Relaxed surfaces of Sn2Se3 (Pnma)

Miller indices refer to the conventional cell with roughly a = 9.2 Å, b = 3.9 Å, c = 14.6 Å. A slab's termination, or an adsorbate's site, needn't be the most stable one. Unless it was free, the lattice is the bulk crystal's, which may come from another functional.

A (114) slab (84 Se and 56 Sn atoms), relaxed in r2SCAN+rVV10:
140
Lattice="10.1629 0 0 -4.0878 20.6023 0 0 0 31.7727" pbc="T T F"
Se 2.711 1.082 6.243
Se 3.994 9.374 7.096
Sn 0.085 14.633 7.194
Se 7.899 8.933 7.353
Se 7.148 11.119 7.645
Sn 5.723 7.368 7.695
Se 8.961 0.647 7.765
Sn 1.005 1.989 7.772
Se 3.918 13.083 8.062
Se -0.17 4.186 8.25
Se 0.537 12.209 8.333
Sn -0.744 19.918 8.287
Sn 1.614 8.922 8.386
Sn 4.328 15.706 8.45
Se -2.353 14.613 8.476
Se -3.096 18.295 8.485
Sn 4.876 10.861 9.145
Se 1.594 15.944 9.071
Se 5.672 1.382 9.17
Sn 8.012 2.73 9.287
Se 2.503 6.599 9.638
Sn -1.684 12.321 9.782
Se 1.994 1.042 9.975
Se 6.891 4.857 10.145
Sn 5.839 19.994 10.084
Se 3.467 18.746 10.197
Se 5.812 8.371 10.27
Sn 2.015 13.529 10.286
Se 2.615 10.31 10.544
Sn -2.208 16.59 10.52
Sn 4.544 3.582 10.594
Sn 0.068 6.415 10.937
Se -0.904 9.929 10.909
Se 5.364 15.589 11.11
Se 6.132 12.038 11.227
Sn 6.336 0.193 11.528
Se 8.781 1.518 11.459
Sn 3.529 8.011 11.648
Se -0.025 19.38 11.721
Se -0.623 13.685 11.752
Se 0.928 4.172 12.273
Sn 7.076 9.759 12.394
Se -3.544 18.958 12.361
Sn 4.311 17.633 12.556
Se 1.979 16.203 12.767
Se 5.335 2.24 12.888
Se 4.385 5.742 12.878
Sn 0.29 11.467 13.011
Se 1.242 7.87 13.073
Sn 2.914 0.948 13.22
Se 7.864 7.368 13.428
Sn 6.288 14.302 13.524
Sn 8.669 3.969 13.605
Se 4.706 9.422 13.675
Se 3.86 13.053 13.785
Se 3.083 19.66 13.874
Sn 0.759 18.238 14.073
Sn 2.002 5.568 14.266
Se -1.534 16.813 14.28
Se -2.094 11.143 14.396
Se 9.594 1.691 14.897
Sn 5.603 7.119 14.882
Se 5.083 16.499 14.895
Sn 2.774 15.068 15.127
Se 0.415 13.682 15.333
Se 2.835 3.263 15.496
Se -0.286 20.253 15.468
Sn -1.117 8.829 15.579
Se -0.271 5.42 15.729
Sn -2.732 18.969 15.658
Se 6.346 4.775 16.043
Sn 4.72 11.829 16.115
Sn 7.192 1.367 16.194
Se 3.24 6.933 16.276
Se 2.273 10.545 16.304
Se 1.573 17.116 16.44
Sn -0.787 15.73 16.646
Sn 0.472 3.077 16.891
Se 6.644 8.505 16.876
Se 7.068 14.299 16.877
Se 4.081 19.656 17.377
Sn 4.073 4.628 17.506
Se 3.521 13.985 17.493
Sn 1.228 12.56 17.7
Se -1.095 11.139 17.898
Se -1.873 17.745 17.988
Se 1.369 0.774 18.098
Sn 7.569 6.227 18.168
Sn 5.862 16.496 18.249
Se 8.374 2.828 18.345
Sn 3.161 9.248 18.552
Se 4.833 2.326 18.699
Sn 1.697 19.331 18.762
Se 1.69 4.454 18.895
Se 0.74 7.956 18.885
Se 0.009 14.595 19.006
Sn -2.323 13.166 19.216
Sn 9.162 0.437 19.379
Se 5.532 11.84 19.412
Se 5.147 6.024 19.5
Se 2.611 17.113 20.021
Sn 2.547 2.185 20.124
Se 2.013 11.418 20.052
Sn -0.261 10.003 20.245
Se 7.457 8.678 20.314
Se 6.018 18.761 20.546
Se 6.787 15.209 20.663
Sn 6.007 3.78 20.835
Se 6.979 0.267 20.863
Sn 1.531 6.614 21.178
Se -0.627 20.489 21.229
Sn 4.196 14.209 21.253
Se 0.263 1.825 21.502
Sn -0.028 17.269 21.486
Se -0.816 5.339 21.627
Se -1.48 12.053 21.575
Sn 6.311 10.804 21.688
Se 4.082 9.154 21.797
Sn 3.671 18.478 21.991
Se 3.572 3.597 22.135
Sn 8.226 7.466 22.486
Se 0.403 8.814 22.603
Sn -2.888 19.937 22.628
Se 0.393 14.854 22.702
Se 5.084 12.503 23.288
Sn -2.341 15.092 23.323
Se 4.341 16.185 23.297
Sn 4.461 1.274 23.387
Se 1.45 18.589 23.44
Se 6.245 6.01 23.522
Sn 2.731 10.881 23.486
Se -1.93 17.716 23.711
Sn 5.07 8.207 24.001
Se 7.277 9.549 24.008
Sn 0.353 2.828 24.078
Se 5.002 19.679 24.128
Se 8.34 1.263 24.42
Sn 1.902 16.165 24.578
Se 2.081 0.822 24.677
Se 3.364 9.113 25.53

A (102) slab (24 Se and 16 Sn atoms), relaxed in r2SCAN+rVV10 with the first 20 atoms held:
40
Lattice="3.9288 0 0 0 23.7864 0 0 0 29.6383" pbc="T T F"
Se 0.982 13.149 12.643
Sn 0.982 5.354 12.91
Se 2.947 22.642 12.944
Sn 0.982 0.729 13.34
Se 2.947 16.418 13.299
Se 2.947 7.224 13.442
Se 2.947 2.572 13.671
Sn 0.982 10.572 13.842
Se 0.982 19.632 13.844
Sn 2.947 13.917 14.351
Sn 0.982 17.256 15.021
Se 2.947 11.541 15.528
Sn 2.947 20.601 15.53
Se 0.982 4.814 15.701
Se 0.982 0.162 15.93
Sn 2.947 6.657 16.032
Se 0.982 14.755 16.073
Se 0.982 8.531 16.428
Sn 2.947 2.033 16.462
Se 2.947 18.024 16.729
Sn 0.982 21.804 7.284
Se 2.947 23.657 7.657
Se 0.982 21.284 9.95
Sn 2.947 23.149 10.298
Se 0.982 1.232 10.682
Se 0.982 20.52 18.461
Se 2.947 6.221 18.728
Sn 0.982 8.099 19.083
Se 2.947 23.731 19.092
Se 2.947 9.961 19.422
Sn 0.982 17.964 19.473
Se 0.982 3.139 19.58
Sn 2.947 21.237 20.214
Sn 0.982 0.736 20.833
Sn 2.947 4.051 21.234
Se 2.947 18.799 21.233
Se 0.982 7.599 21.736
Se 0.982 22.075 21.927
Sn 2.947 9.456 22.095
Se 2.947 1.579 22.507

A (112) slab (48 Se and 32 Sn atoms), relaxed in r2SCAN+rVV10 with the first 30 atoms held:
80
Lattice="10.1629 0 0 3.0376 16.3374 0 0 0 27.2071" pbc="T T F"
Sn 1.7 6.437 11.643
Se 4.049 9.017 11.642
Se 5.277 12.659 11.642
Sn 8.697 14.532 11.792
Sn 12.177 16.315 11.926
Sn 2.543 1.629 12.034
Sn 6.022 3.413 12.168
Se 9.442 5.286 12.318
Se 10.671 8.927 12.318
Sn 2.856 11.508 12.317
Sn 8.384 7.625 12.98
Se 6.852 0.241 13.363
Se 10.36 1.874 13.435
Se 3.601 3.574 13.492
Se 6.038 6.362 13.635
Se 7.163 9.975 13.572
Se 9.599 12.763 13.715
Se 2.841 14.463 13.772
Se 6.349 16.096 13.844
Sn 4.817 8.713 14.227
Sn 10.344 4.83 14.89
Se 2.53 7.41 14.889
Se 3.758 11.051 14.889
Sn 7.178 12.925 15.039
Sn 10.658 14.708 15.173
Sn 1.024 0.022 15.282
Sn 4.503 1.806 15.415
Se 7.923 3.679 15.565
Se 9.152 7.32 15.565
Sn 11.5 9.901 15.564
Se 9.471 0.342 6.949
Se 2.733 1.743 7.095
Se 6.257 2.965 7.159
Se 9.213 9.991 7.163
Se 7.06 14.195 7.958
Sn 7.866 11.851 8.146
Sn 7.195 0.316 8.362
Se 5.558 10.694 8.431
Sn 0.71 1.488 8.686
Sn 4.203 2.943 8.793
Sn 7.64 4.516 8.788
Sn 3.331 8.441 8.821
Se 11.121 7.048 9.042
Sn 4.62 13.286 8.981
Se 2.077 10.71 9.185
Sn 10 9.366 9.678
Se 5.255 5.056 10.034
Se 8.464 2.05 10.121
Se 1.78 3.484 10.163
Se 7.609 8.037 10.356
Se 11.088 14.536 10.384
Se 4.403 16.051 10.529
Se 8.734 11.633 10.583
Se 4.875 1.263 10.674
Sn 6.354 10.308 11.019
Sn 6.846 6.029 16.188
Se 8.326 15.074 16.533
Se 4.467 4.705 16.625
Se 8.798 0.287 16.678
Se 2.112 1.801 16.823
Se 5.592 8.301 16.851
Se 11.42 12.853 17.044
Se 4.737 14.288 17.086
Se 7.946 11.281 17.173
Sn 3.2 6.972 17.529
Se 11.124 5.627 18.022
Sn 8.581 3.052 18.226
Se 2.08 9.29 18.165
Sn 9.869 7.896 18.386
Sn 5.561 11.822 18.419
Sn 8.997 13.395 18.414
Sn 12.491 14.85 18.521
Se 7.643 5.643 18.776
Sn 6.006 16.022 18.845
Sn 5.335 4.487 19.061
Se 6.14 2.142 19.249
Se 3.987 6.346 20.044
Se 6.944 13.372 20.048
Se 10.467 14.594 20.112
Se 3.729 15.995 20.258
